Relaxed structures from a DFT study of these cases:
- tetrakis(dimethylamido)hafnium adsorbed on a full inhibitor layer of trimethoxy(propyl)silane (bound by Si(nPr)(OMe)3 → SiC5H13O2* + CH2O* + ½ H2; 2.0 per nm²), less one molecule per cell, on bare W(110)
- the reaction [CH2O]* + Hf(NMe2)4 → NMe2* + [CH2O]Hf(NMe2)3* (Hf(NMe2)4 = tetrakis(dimethylamido)hafnium) at a full inhibitor layer of trimethoxy(propyl)silane (bound by Si(nPr)(OMe)3 → SiC5H13O2* + CH2O* + ½ H2; 2.0 per nm²) on bare W(110)
- the reaction Hf(NMe2)4 → C8H23HfN4* + H* (by C-H scission; Hf(NMe2)4 = tetrakis(dimethylamido)hafnium) at a full inhibitor layer of trimethoxy(propyl)silane (bound by Si(nPr)(OMe)3 → SiC5H13O2* + CH2O* + ½ H2; 2.0 per nm²), less one molecule per cell, on bare W(110)
- the reaction Hf(NMe2)4 → Hf(NMe2)3* + NMe2* (Hf(NMe2)4 = tetrakis(dimethylamido)hafnium) at a full inhibitor layer of trimethoxy(propyl)silane (bound by Si(nPr)(OMe)3 → SiC5H13O2* + CH2O* + ½ H2; 2.0 per nm²) on bare W(110)
- the reaction Hf(NMe2)4 → C8H23HfN4* + H* (by C-H scission; Hf(NMe2)4 = tetrakis(dimethylamido)hafnium) at a full inhibitor layer of trimethoxy(propyl)silane (bound by Si(nPr)(OMe)3 → SiC5H13O2* + CH2O* + ½ H2; 2.0 per nm²) on bare W(110)
- tetrakis(dimethylamido)hafnium adsorbed on a full inhibitor layer of trimethoxy(propyl)silane (bound by Si(nPr)(OMe)3 → SiC5H13O2* + CH2O* + ½ H2; 2.0 per nm²) on bare W(110)

They can include metastable forms and reference structures, such as a clean host or a free molecule. Learned potentials proposed many of the starting structures, and made any amorphous part.

A slab (C12H30O6Si2W84), relaxed in r2SCAN+rVV10 with the first 42 atoms held:
134
Lattice="12.9382 0 0 -5.9863 11.47 0 0 0 27.5" pbc="T T F"
W 3.862 0.273 6
W 11.586 0.819 6
W 6.373 1.365 6
W 1.159 1.912 6
W 8.883 2.458 6
W 3.669 3.004 6
W -1.545 3.55 6
W 6.179 4.096 6
W 0.965 4.643 6
W 8.69 5.189 6
W 3.476 5.735 6
W -1.738 6.281 6
W 5.986 6.827 6
W 0.772 7.374 6
W 8.497 7.92 6
W 3.283 8.466 6
W -1.931 9.012 6
W 5.793 9.558 6
W 0.579 10.104 6
W -4.635 10.651 6
W 3.09 11.197 6
W 0 0 8.235
W 7.724 0.546 8.235
W 2.51 1.092 8.235
W 10.235 1.639 8.235
W 5.021 2.185 8.235
W -0.193 2.731 8.235
W 7.531 3.277 8.235
W 2.317 3.823 8.235
W 10.042 4.37 8.235
W 4.828 4.916 8.235
W -0.386 5.462 8.235
W 7.338 6.008 8.235
W 2.124 6.554 8.235
W -3.09 7.101 8.235
W 4.635 7.647 8.235
W -0.579 8.193 8.235
W 7.145 8.739 8.235
W 1.931 9.285 8.235
W -3.283 9.832 8.235
W 4.441 10.378 8.235
W -0.772 10.924 8.235
W 0.804 7.375 10.45
W 3.863 0.28 10.495
W 11.579 0.816 10.467
W 6.373 1.356 10.469
W 1.155 1.927 10.471
W 8.882 2.451 10.461
W 3.678 2.994 10.478
W -1.548 3.544 10.475
W 6.179 4.101 10.484
W 0.963 4.664 10.451
W 8.706 5.195 10.489
W 3.489 5.733 10.488
W -1.737 6.289 10.461
W 6.005 6.819 10.459
W 8.495 7.912 10.487
W 3.272 8.453 10.486
W -1.942 9.01 10.469
W 5.78 9.55 10.468
W 0.564 10.108 10.471
W -4.648 10.66 10.455
W 3.083 11.183 10.476
W 7.716 0.554 12.608
W 10.23 1.616 12.644
W -0.201 2.724 12.632
W 7.576 3.256 12.611
W 10.074 4.343 12.599
W 4.834 4.934 12.644
W -0.377 5.431 12.599
W -0.551 8.137 12.585
W 7.175 8.752 12.643
W 4.458 10.387 12.633
W 6.933 11.467 12.604
W 2.445 1.094 12.703
W 5.041 2.171 12.714
W 2.334 3.825 12.675
W 7.362 5.986 12.732
W 2.126 6.515 12.741
W -3.039 7.162 12.733
W 4.579 7.669 12.701
W 1.908 9.316 12.687
W -3.318 9.835 12.654
W -0.798 10.934 12.662
O -2.042 10.026 14.29
O 8.59 6.547 14.383
C -1.937 8.582 14.354
C 7.455 7.363 14.481
H -0.822 8.373 14.577
H 7.73 8.459 14.634
Si 3.092 2.798 14.825
O 2.17 9.219 14.815
O 2.561 1.12 14.907
O 4.788 2.39 14.867
O 2.256 6.646 14.944
Si 3.407 7.967 14.916
H -2.438 8.199 15.248
H 6.798 7.041 15.283
H 0.571 5.634 15.507
H 0.539 10.261 15.464
H -4.702 11.097 15.473
H 0.599 1.264 15.602
C 1.503 0.66 15.749
H 6.442 1.499 15.665
H 4.938 0.533 15.782
C 1.152 6.5 15.833
H 0.515 7.388 15.814
C 1.55 10.035 15.806
C 5.369 1.535 15.858
H 6.141 9.413 15.86
H 2.11 10.971 15.907
H 3.694 5.373 16.364
C 2.828 3.413 16.595
H 1.798 3.766 16.707
H 1.821 0.706 16.793
H 1.523 6.331 16.847
H 5.702 7.033 16.822
C 3.876 8.204 16.758
H 1.517 9.512 16.763
H 5.179 1.951 16.85
H 4.843 4.162 16.85
C 6.21 9.145 16.918
C 3.815 4.504 17.015
H 3.623 9.241 17.007
C 5.305 7.962 17.244
H 7.257 8.939 17.155
H 2.929 2.555 17.273
H 3.176 7.586 17.334
H 5.9 10.023 17.492
H 5.3 7.812 18.329
C 3.648 4.905 18.477
H 2.639 5.279 18.671
H 4.358 5.682 18.767
H 3.804 4.046 19.134

A slab (C12H30O6Si2W84), relaxed in r2SCAN+rVV10 with the first 42 atoms held:
134
Lattice="12.9382 0 0 -5.9863 11.47 0 0 0 27.5" pbc="T T F"
W 3.862 0.273 6
W 11.586 0.819 6
W 6.373 1.365 6
W 1.159 1.912 6
W 8.883 2.458 6
W 3.669 3.004 6
W -1.545 3.55 6
W 6.179 4.096 6
W 0.965 4.643 6
W 8.69 5.189 6
W 3.476 5.735 6
W -1.738 6.281 6
W 5.986 6.827 6
W 0.772 7.374 6
W 8.497 7.92 6
W 3.283 8.466 6
W -1.931 9.012 6
W 5.793 9.558 6
W 0.579 10.104 6
W -4.635 10.651 6
W 3.09 11.197 6
W 0 0 8.235
W 7.724 0.546 8.235
W 2.51 1.092 8.235
W 10.235 1.639 8.235
W 5.021 2.185 8.235
W -0.193 2.731 8.235
W 7.531 3.277 8.235
W 2.317 3.823 8.235
W 10.042 4.37 8.235
W 4.828 4.916 8.235
W -0.386 5.462 8.235
W 7.338 6.008 8.235
W 2.124 6.554 8.235
W -3.09 7.101 8.235
W 4.635 7.647 8.235
W -0.579 8.193 8.235
W 7.145 8.739 8.235
W 1.931 9.285 8.235
W -3.283 9.832 8.235
W 4.441 10.378 8.235
W -0.772 10.924 8.235
W 6.01 6.815 10.448
W 3.862 0.279 10.497
W 11.579 0.816 10.466
W 6.374 1.356 10.47
W 1.156 1.927 10.472
W 8.883 2.452 10.461
W 3.677 2.994 10.479
W -1.547 3.545 10.476
W 6.18 4.102 10.484
W 0.963 4.663 10.455
W 8.707 5.195 10.492
W 3.485 5.73 10.484
W -1.737 6.29 10.466
W 0.802 7.373 10.452
W 8.494 7.912 10.491
W 3.268 8.455 10.476
W -1.944 9.009 10.473
W 5.783 9.555 10.464
W 0.562 10.107 10.472
W -4.648 10.659 10.456
W 3.084 11.185 10.475
W 7.719 0.556 12.607
W 10.23 1.616 12.642
W -0.201 2.725 12.632
W 7.576 3.26 12.614
W 10.072 4.347 12.6
W 4.831 4.927 12.646
W -0.377 5.431 12.604
W 4.591 7.659 12.643
W -0.548 8.134 12.596
W 7.172 8.756 12.646
W 4.464 10.388 12.63
W 6.934 11.466 12.606
W 2.439 1.094 12.704
W 5.047 2.169 12.709
W 2.34 3.827 12.685
W 7.358 5.994 12.745
W 2.123 6.516 12.743
W -3.048 7.164 12.746
W 1.912 9.319 12.679
W -3.324 9.836 12.659
W -0.794 10.925 12.66
O -2.044 10.017 14.287
O 8.554 6.563 14.409
C -1.944 8.571 14.358
C 7.416 7.375 14.506
H -0.828 8.366 14.581
H 7.681 8.474 14.664
Si 3.146 2.791 14.827
Si 3.464 7.961 14.828
O 2.332 9.29 14.815
O 2.54 1.142 14.928
O 4.815 2.291 14.857
O 2.277 6.701 14.953
H 6.752 7.05 15.307
H -2.442 8.196 15.256
H -4.829 11.221 15.511
H 4.937 0.352 15.59
H 0.585 1.432 15.597
H 6.424 1.349 15.684
H 0.608 5.753 15.655
H 5.727 9.547 15.713
H 2.149 11.112 15.747
C 1.445 0.773 15.767
C 5.34 1.345 15.799
H 0.584 7.524 15.84
H 0.69 10.086 15.755
C 1.212 6.631 15.896
C 1.778 10.088 15.855
H 3.814 5.368 16.023
H 5.822 3.972 16.328
C 4.294 8.142 16.516
C 2.936 3.484 16.575
H 4.954 7.276 16.638
C 5.119 9.429 16.62
H 4.457 10.301 16.631
H 1.884 3.776 16.676
H 1.757 0.824 16.813
H 5.067 1.655 16.808
H 2.068 9.688 16.828
C 3.84 4.691 16.88
H 1.631 6.533 16.901
C 5.295 4.368 17.198
H 3.101 2.69 17.316
H 3.571 8.079 17.34
H 5.823 5.271 17.514
H 3.417 5.247 17.724
H 6.733 8.626 17.821
C 6.023 9.458 17.846
H 6.597 10.386 17.898
H 5.378 3.645 18.014
H 5.444 9.369 18.768

A slab (C20H54HfN4O6Si2W84), relaxed in r2SCAN+rVV10 with the first 42 atoms held:
171
Lattice="12.9382 0 0 -5.9863 11.47 0 0 0 27.5" pbc="T T F"
W 3.862 0.273 6
W 11.586 0.819 6
W 6.373 1.365 6
W 1.159 1.912 6
W 8.883 2.458 6
W 3.669 3.004 6
W -1.545 3.55 6
W 6.179 4.096 6
W 0.965 4.643 6
W 8.69 5.189 6
W 3.476 5.735 6
W -1.738 6.281 6
W 5.986 6.827 6
W 0.772 7.374 6
W 8.497 7.92 6
W 3.283 8.466 6
W -1.931 9.012 6
W 5.793 9.558 6
W 0.579 10.104 6
W -4.635 10.651 6
W 3.09 11.197 6
W 0 0 8.235
W 7.724 0.546 8.235
W 2.51 1.092 8.235
W 10.235 1.639 8.235
W 5.021 2.185 8.235
W -0.193 2.731 8.235
W 7.531 3.277 8.235
W 2.317 3.823 8.235
W 10.042 4.37 8.235
W 4.828 4.916 8.235
W -0.386 5.462 8.235
W 7.338 6.008 8.235
W 2.124 6.554 8.235
W -3.09 7.101 8.235
W 4.635 7.647 8.235
W -0.579 8.193 8.235
W 7.145 8.739 8.235
W 1.931 9.285 8.235
W -3.283 9.832 8.235
W 4.441 10.378 8.235
W -0.772 10.924 8.235
W 0.966 4.667 10.448
W 6.006 6.818 10.447
W 3.867 0.281 10.492
W 11.571 0.81 10.454
W 6.373 1.361 10.472
W 1.162 1.925 10.468
W 8.895 2.471 10.476
W 3.682 2.994 10.479
W -1.54 3.55 10.468
W 6.183 4.104 10.488
W 8.708 5.198 10.496
W 3.483 5.726 10.492
W -1.746 6.273 10.491
W 0.798 7.361 10.454
W 8.494 7.909 10.487
W 3.266 8.459 10.475
W -1.94 9.009 10.46
W 5.784 9.554 10.462
W 0.563 10.112 10.473
W -4.65 10.656 10.45
W 3.082 11.188 10.472
W 7.708 0.568 12.609
W 10.235 1.597 12.649
W -0.184 2.659 12.563
W 7.534 3.262 12.597
W 4.835 4.946 12.647
W 4.588 7.675 12.648
W -0.563 8.147 12.579
W 7.174 8.745 12.648
W 4.463 10.386 12.631
W 6.94 11.437 12.596
W 2.453 1.084 12.678
W 5.02 2.186 12.738
W 2.364 3.827 12.703
W -0.428 5.447 12.698
W 7.331 6.003 12.731
W 2.112 6.529 12.745
W -3.084 7.189 12.709
W 1.903 9.325 12.671
W -3.32 9.831 12.653
W -0.797 10.95 12.661
W 10.079 4.343 12.754
H 0.717 4.003 13.627
C -1.946 8.618 14.312
O -2.049 10.059 14.288
O 8.565 6.558 14.523
C 7.385 7.37 14.504
H -0.819 8.408 14.525
H 10.794 2.123 14.727
C -1.43 4.778 14.742
H 7.642 8.461 14.685
Si 3.463 8.035 14.82
O 2.263 9.308 14.814
O 2.467 1.094 14.883
O 4.707 2.365 14.948
Si 3.023 2.776 14.868
N 10.163 4.177 14.895
O 2.331 6.731 14.985
H -0.685 4.145 15.235
H -1.399 5.788 15.204
H -2.423 8.203 15.205
H 6.692 7.043 15.28
H -4.879 11.095 15.301
C 10.199 2.803 15.4
H 0.499 1.279 15.548
H 9.186 2.407 15.486
H 7.346 3.981 15.538
H 0.465 7.373 15.621
H 4.785 0.417 15.681
C 1.373 0.623 15.663
H 0.518 9.955 15.686
H 1.879 11.101 15.738
H 6.284 1.384 15.798
C 1.598 10.046 15.829
H 4.268 10.959 15.786
C 5.198 1.406 15.895
H 5.839 4.78 15.915
C 1.274 6.707 15.932
H 6.029 9.233 15.874
H 0.895 5.684 15.988
H 10.704 2.737 16.368
C 6.751 4.375 16.379
Hf 9.365 5.592 16.461
C 4.265 8.18 16.531
C 2.54 3.268 16.64
H 1.47 3.518 16.602
H 3.378 5.257 16.584
H -3.591 9.36 16.616
H 1.662 0.566 16.716
H 4.74 7.2 16.671
C 5.316 9.285 16.702
C 4.746 10.698 16.737
H 1.884 9.674 16.815
H 4.913 1.719 16.903
H 1.646 7.01 16.914
H 8.077 8.158 16.901
H 5.54 11.431 16.905
H 6.468 3.52 17.01
N 7.492 5.364 17.126
N -2.898 7.416 17.139
C -3.874 8.488 17.23
H -1.234 8.722 17.178
H 2.609 2.387 17.29
C 3.315 4.417 17.281
H 3.513 8.255 17.329
H 4.344 4.095 17.456
H -0.717 5 17.491
H 4.009 10.817 17.536
H -0.892 7.047 17.646
H 5.885 9.104 17.622
C -1.64 7.838 17.703
N 10.24 4.419 17.922
H -0.878 3.324 18.015
H 5.88 6.323 18.11
C -1.275 4.345 18.165
C 6.832 5.82 18.324
H -3.978 8.843 18.268
H 1.676 5.194 18.478
H 9.891 2.441 18.601
H 8.478 3.514 18.62
C 2.712 4.869 18.606
C 9.555 3.478 18.783
H -1.746 8.117 18.763
H 7.473 6.52 18.864
H 6.607 4.98 19
H 3.274 5.699 19.043
H -1.018 4.634 19.196
H 2.705 4.05 19.331
H 9.748 3.687 19.847

A slab (C20H54HfN4O6Si2W84), relaxed in r2SCAN+rVV10 with the first 42 atoms held:
171
Lattice="12.9382 0 0 -5.9863 11.47 0 0 0 27.5" pbc="T T F"
W 3.862 0.273 6
W 11.586 0.819 6
W 6.373 1.365 6
W 1.159 1.912 6
W 8.883 2.458 6
W 3.669 3.004 6
W -1.545 3.55 6
W 6.179 4.096 6
W 0.965 4.643 6
W 8.69 5.189 6
W 3.476 5.735 6
W -1.738 6.281 6
W 5.986 6.827 6
W 0.772 7.374 6
W 8.497 7.92 6
W 3.283 8.466 6
W -1.931 9.012 6
W 5.793 9.558 6
W 0.579 10.104 6
W -4.635 10.651 6
W 3.09 11.197 6
W 0 0 8.235
W 7.724 0.546 8.235
W 2.51 1.092 8.235
W 10.235 1.639 8.235
W 5.021 2.185 8.235
W -0.193 2.731 8.235
W 7.531 3.277 8.235
W 2.317 3.823 8.235
W 10.042 4.37 8.235
W 4.828 4.916 8.235
W -0.386 5.462 8.235
W 7.338 6.008 8.235
W 2.124 6.554 8.235
W -3.09 7.101 8.235
W 4.635 7.647 8.235
W -0.579 8.193 8.235
W 7.145 8.739 8.235
W 1.931 9.285 8.235
W -3.283 9.832 8.235
W 4.441 10.378 8.235
W -0.772 10.924 8.235
W 6.006 6.821 10.444
W 0.802 7.367 10.448
W 3.865 0.281 10.491
W 11.579 0.818 10.473
W 6.373 1.36 10.455
W 1.16 1.917 10.466
W 8.893 2.475 10.476
W 3.668 2.994 10.477
W -1.543 3.55 10.479
W 6.175 4.082 10.464
W 0.958 4.655 10.464
W 8.71 5.209 10.482
W 3.478 5.733 10.492
W -1.749 6.283 10.494
W 8.506 7.921 10.51
W 3.271 8.463 10.471
W -1.942 9.008 10.479
W 5.793 9.55 10.476
W 0.569 10.109 10.465
W -4.648 10.649 10.471
W 3.086 11.192 10.469
W 7.701 0.571 12.599
W 10.194 1.566 12.646
W -0.227 2.713 12.636
W 7.538 3.284 12.589
W 4.841 4.954 12.631
W -0.371 5.457 12.631
W 7.275 6.008 12.607
W -0.55 8.142 12.595
W 4.472 10.378 12.637
W -0.783 10.976 12.644
W 6.934 11.438 12.609
W 2.438 1.099 12.672
W 5.031 2.177 12.72
W 2.36 3.819 12.708
W 4.612 7.685 12.651
W 7.188 8.73 12.698
W 1.913 9.328 12.664
W -3.296 9.839 12.677
W 10.047 4.366 12.752
W 2.095 6.541 12.751
W -3.03 7.163 12.831
H 3.188 5.046 13.78
C -1.124 4.13 14.35
C -1.789 8.763 14.341
O -1.957 10.177 14.284
C 7.771 7.095 14.456
H -0.643 8.594 14.511
H -0.566 3.197 14.681
H 10.424 1.969 14.809
Si 3.026 2.699 14.845
H -0.524 4.986 14.77
O 9.124 6.842 14.821
Si 3.484 8.087 14.82
O 2.296 9.374 14.797
O 2.523 1.038 14.914
O 4.736 2.363 14.879
N 10.452 4.125 14.896
H 7.101 6.316 14.891
H 7.42 8.061 14.898
O 2.33 6.818 15.028
H -2.235 8.344 15.238
C 10.071 2.823 15.447
H 8.986 2.755 15.521
H -4.659 10.958 15.49
H 0.563 1.087 15.625
H 2.155 11.263 15.595
H 6.412 1.537 15.697
H 0.462 7.411 15.719
H 0.691 10.253 15.724
C 1.5 0.53 15.765
H 4.958 0.496 15.76
H 5.929 9.584 15.783
C 1.782 10.249 15.79
C 5.334 1.517 15.866
C 1.314 6.797 16.021
H 0.983 5.764 16.152
H 4.534 10.514 16.221
H 3.611 5.292 16.257
H 10.531 2.637 16.425
Hf 9.862 5.714 16.492
C 4.298 8.374 16.504
C 5.138 9.654 16.538
C 2.766 3.337 16.602
H -4.173 8.605 16.59
H -0.364 3.645 16.692
H 1.732 3.67 16.711
H 4.933 7.508 16.714
H 1.823 0.594 16.808
H 2.099 9.921 16.782
H 5.101 1.902 16.862
H 4.753 4.129 16.872
H -2.756 9.603 16.896
C 3.719 4.474 16.976
H 1.713 7.164 16.97
H 6.092 5.856 17.153
H 7.287 7.154 17.186
H 2.89 2.506 17.31
N 8.092 5.215 17.332
N -2.494 7.536 17.306
H 3.549 8.397 17.307
C -3.321 8.729 17.262
H 6.916 3.467 17.491
C 7.044 6.173 17.599
H -0.714 8.633 17.607
C -0.662 3.835 17.722
N -1.833 4.665 17.787
H 8.638 3.254 17.858
C 5.748 9.944 17.905
H 6.36 10.851 17.885
C 7.795 3.939 17.952
H -0.659 6.933 18.125
C -1.297 7.816 18.068
H -0.815 2.855 18.209
H 0.196 4.3 18.236
H 6.383 9.119 18.235
H -3.71 8.991 18.259
C 3.494 4.989 18.393
H 2.467 5.342 18.521
H 4.165 5.817 18.634
H 6.876 6.299 18.681
H 4.971 10.083 18.662
H 7.578 4.06 19.025
H 3.66 4.197 19.128
H -1.53 8.139 19.095
C -2.17 4.885 19.188
H 9.907 5.549 19.291
H 10.526 3.936 19.691
H -1.333 5.339 19.74

A slab (C12H30O6Si2W84), relaxed in r2SCAN+rVV10 with the first 42 atoms held:
134
Lattice="12.9382 0 0 -5.9863 11.47 0 0 0 27.5" pbc="T T F"
W 3.862 0.273 6
W 11.586 0.819 6
W 6.373 1.365 6
W 1.159 1.912 6
W 8.883 2.458 6
W 3.669 3.004 6
W -1.545 3.55 6
W 6.179 4.096 6
W 0.965 4.643 6
W 8.69 5.189 6
W 3.476 5.735 6
W -1.738 6.281 6
W 5.986 6.827 6
W 0.772 7.374 6
W 8.497 7.92 6
W 3.283 8.466 6
W -1.931 9.012 6
W 5.793 9.558 6
W 0.579 10.104 6
W -4.635 10.651 6
W 3.09 11.197 6
W 0 0 8.235
W 7.724 0.546 8.235
W 2.51 1.092 8.235
W 10.235 1.639 8.235
W 5.021 2.185 8.235
W -0.193 2.731 8.235
W 7.531 3.277 8.235
W 2.317 3.823 8.235
W 10.042 4.37 8.235
W 4.828 4.916 8.235
W -0.386 5.462 8.235
W 7.338 6.008 8.235
W 2.124 6.554 8.235
W -3.09 7.101 8.235
W 4.635 7.647 8.235
W -0.579 8.193 8.235
W 7.145 8.739 8.235
W 1.931 9.285 8.235
W -3.283 9.832 8.235
W 4.441 10.378 8.235
W -0.772 10.924 8.235
W 6.004 6.818 10.439
W 3.866 0.281 10.493
W 11.583 0.816 10.469
W 6.38 1.36 10.459
W 1.154 1.925 10.474
W 8.885 2.459 10.463
W 3.67 2.993 10.474
W -1.546 3.548 10.473
W 6.167 4.083 10.463
W 0.956 4.667 10.452
W 8.71 5.206 10.484
W 3.479 5.735 10.488
W -1.738 6.297 10.465
W 0.798 7.375 10.455
W 8.504 7.93 10.506
W 3.272 8.46 10.475
W -1.942 9.002 10.493
W 5.797 9.55 10.477
W 0.57 10.105 10.468
W -4.635 10.654 10.478
W 3.09 11.187 10.475
W 7.735 0.555 12.608
W 10.242 1.616 12.643
W -0.21 2.73 12.631
W 7.563 3.268 12.602
W 10.044 4.353 12.614
W 4.801 4.938 12.64
W -0.396 5.448 12.609
W 7.275 5.989 12.598
W -0.586 8.139 12.619
W 4.478 10.383 12.639
W -0.754 10.992 12.642
W 6.953 11.446 12.612
W 2.447 1.11 12.698
W 5.041 2.197 12.714
W 2.322 3.841 12.676
W 2.106 6.522 12.745
W 4.615 7.666 12.65
W 7.184 8.747 12.685
W 1.914 9.324 12.679
W -3.255 9.848 12.696
W -3.09 7.07 12.876
O -1.899 10.306 14.32
C 7.994 7.083 14.426
C -1.799 8.909 14.39
H -0.679 8.629 14.55
H 7.341 6.191 14.712
Si 3.089 2.819 14.829
O 9.314 6.845 14.778
Si 3.452 7.977 14.817
O 2.267 9.26 14.829
O 2.57 1.145 14.906
O 4.793 2.421 14.853
O 2.288 6.692 14.951
H 7.563 7.963 14.955
H -2.331 8.502 15.247
H -4.603 11.069 15.519
H 0.608 1.198 15.611
H 6.476 1.58 15.648
H 0.633 5.734 15.674
H 5.788 9.519 15.731
H 2.263 11.129 15.698
C 1.546 0.649 15.768
H 4.99 0.595 15.819
H 0.577 7.506 15.816
C 1.811 10.143 15.848
H 0.726 10.233 15.767
C 5.407 1.604 15.86
C 1.221 6.627 15.896
H 3.663 5.405 16.312
C 4.311 8.144 16.49
C 2.849 3.438 16.599
H 4.978 7.278 16.578
C 5.137 9.429 16.609
H 4.482 10.307 16.567
H 1.816 3.777 16.729
H 1.867 0.743 16.808
H 5.228 2.05 16.84
H 4.855 4.233 16.787
H 2.084 9.75 16.829
H 1.64 6.559 16.903
C 3.825 4.555 16.976
H 2.98 2.589 17.283
H 3.6 8.065 17.323
H 6.681 8.642 17.91
C 5.98 9.48 17.877
H 6.558 10.406 17.933
C 3.696 4.986 18.433
H 2.68 5.326 18.655
H 4.383 5.8 18.674
H 5.354 9.422 18.772
H 3.912 4.153 19.107
